Relaxed crystal structures

ZnSc7N8 (Fm-3m), relaxed in r2SCAN:
{"group": "Fm-3m", "cell": {"a": 8.966}, "sites": [["Zn", "4a", 0, 0, 0], ["Sc", "4b", 0.5, 0.5, 0.5], ["Sc", "24d", 0, 0.25, 0.25], ["N", "24e", 0.2539, 0, 0], ["N", "8c", 0.25, 0.25, 0.25]]}

ZnSc5N6 (R3m), relaxed in r2SCAN:
{"group": "R3m", "cell": {"a": 3.192, "c": 47.03}, "sites": [["Zn", "3a", 0, 0, 0.9588], ["Sc", "3a", 0, 0, 0.3551], ["Sc", "3a", 0, 0, 0.0779], ["Sc", "3a", 0, 0, 0.8], ["Sc", "3a", 0, 0, 0.522], ["Sc", "3a", 0, 0, 0.2442], ["N", "3a", 0, 0, -0.0009], ["N", "3a", 0, 0, 0.7183], ["N", "3a", 0, 0, 0.4395], ["N", "3a", 0, 0, 0.161], ["N", "3a", 0, 0, 0.8824], ["N", "3a", 0, 0, 0.6034]]}

ZnSc26N27 (Fm-3m), relaxed in r2SCAN:
{"group": "Fm-3m", "cell": {"a": 13.483}, "sites": [["Zn", "4a", 0, 0, 0], ["Sc", "48h", 0, 0.1653, 0.1653], ["Sc", "24e", 0.333, 0, 0], ["Sc", "32f", 0.3336, 0.3336, 0.3336], ["N", "4b", 0.5, 0.5, 0.5], ["N", "24e", 0.1706, 0, 0], ["N", "32f", 0.1664, 0.1664, 0.1664], ["N", "48i", 0.5, 0.1668, 0.1668]]}

Sc31N32 (Pm-3m), relaxed in r2SCAN:
{"group": "Pm-3m", "cell": {"a": 8.993}, "sites": [["Sc", "1b", 0.5, 0.5, 0.5], ["Sc", "3c", 0, 0.5, 0.5], ["Sc", "3d", 0.5, 0, 0], ["Sc", "12i", 0, 0.2461, 0.2461], ["Sc", "12j", 0.5, 0.2491, 0.2491], ["N", "6e", 0.2642, 0, 0], ["N", "6f", 0.2503, 0.5, 0.5], ["N", "8g", 0.2491, 0.2491, 0.2491], ["N", "12h", 0.2512, 0.5, 0]]}

ZnSc15N16 (Im-3m), relaxed in r2SCAN:
{"group": "Im-3m", "cell": {"a": 8.982}, "sites": [["Zn", "2a", 0, 0, 0], ["Sc", "6b", 0, 0.5, 0.5], ["Sc", "24h", 0, 0.2486, 0.2486], ["N", "12e", 0.2551, 0, 0], ["N", "12d", 0.25, 0, 0.5], ["N", "8c", 0.25, 0.25, 0.25]]}

Sc6N7 (P-3m1), relaxed in r2SCAN:
{"group": "P-3m1", "cell": {"a": 3.187, "c": 16.798}, "sites": [["Sc", "2d", "1/3", "2/3", 0.1155], ["Sc", "2c", 0, 0, 0.2695], ["Sc", "2d", "1/3", "2/3", 0.5768], ["N", "2c", 0, 0, 0.0385], ["N", "2d", "1/3", "2/3", 0.8102], ["N", "2d", "1/3", "2/3", 0.345], ["N", "1b", 0, 0, 0.5]]}

ZnSc12N13 (I4/m), relaxed in r2SCAN:
{"group": "I4/m", "cell": {"a": 11.452, "c": 4.483}, "sites": [["Zn", "2a", 0, 0, 0], ["Sc", "8h", 0.1522, 0.2288, 0], ["Sc", "8h", 0.3845, 0.077, 0], ["Sc", "8h", 0.6898, 0.5384, 0], ["N", "2b", 0, 0, 0.5], ["N", "8h", 0.1968, 0.0395, 0], ["N", "8h", 0.653, 0.7291, 0], ["N", "8h", 0.8853, 0.5777, 0]]}

ZnSc9N10 (R3m), relaxed in r2SCAN:
{"group": "R3m", "cell": {"a": 3.187, "c": 78.196}, "sites": [["Zn", "3a", 0, 0, 0.9757], ["Sc", "3a", 0, 0, 0.6803], ["Sc", "3a", 0, 0, 0.0474], ["Sc", "3a", 0, 0, 0.414], ["Sc", "3a", 0, 0, 0.7806], ["Sc", "3a", 0, 0, 0.1472], ["Sc", "3a", 0, 0, 0.5137], ["Sc", "3a", 0, 0, 0.8803], ["Sc", "3a", 0, 0, 0.2469], ["Sc", "3a", 0, 0, 0.6136], ["N", "3a", 0, 0, 0], ["N", "3a", 0, 0, 0.365], ["N", "3a", 0, 0, 0.7312], ["N", "3a", 0, 0, 0.0976], ["N", "3a", 0, 0, 0.464], ["N", "3a", 0, 0, 0.8305], ["N", "3a", 0, 0, 0.1969], ["N", "3a", 0, 0, 0.5633], ["N", "3a", 0, 0, 0.9297], ["N", "3a", 0, 0, 0.2957]]}

ZnSc9N10 (P-3m1), relaxed in r2SCAN:
{"group": "P-3m1", "cell": {"a": 3.206, "c": 26.493}, "sites": [["Zn", "1a", 0, 0, 0], ["Sc", "2d", "1/3", "2/3", 0.1057], ["Sc", "2c", 0, 0, 0.2057], ["Sc", "2d", "1/3", "2/3", 0.6959], ["Sc", "2d", "1/3", "2/3", 0.4021], ["Sc", "1b", 0, 0, 0.5], ["N", "2c", 0, 0, 0.0677], ["N", "2d", "1/3", "2/3", 0.8395], ["N", "2d", "1/3", "2/3", 0.2569], ["N", "2c", 0, 0, 0.3539], ["N", "2d", "1/3", "2/3", 0.5487]]}

ZnSc9N10 (P4/m), relaxed in r2SCAN:
{"group": "P4/m", "cell": {"a": 7.099, "c": 4.477}, "sites": [["Zn", "1a", 0, 0, 0], ["Sc", "1d", 0.5, 0.5, 0.5], ["Sc", "4j", 0.1986, 0.3964, 0], ["Sc", "4k", 0.0983, 0.7037, 0.5], ["N", "1b", 0, 0, 0.5], ["N", "1c", 0.5, 0.5, 0], ["N", "4j", 0.1016, 0.6932, 0], ["N", "4k", 0.2002, 0.3962, 0.5]]}
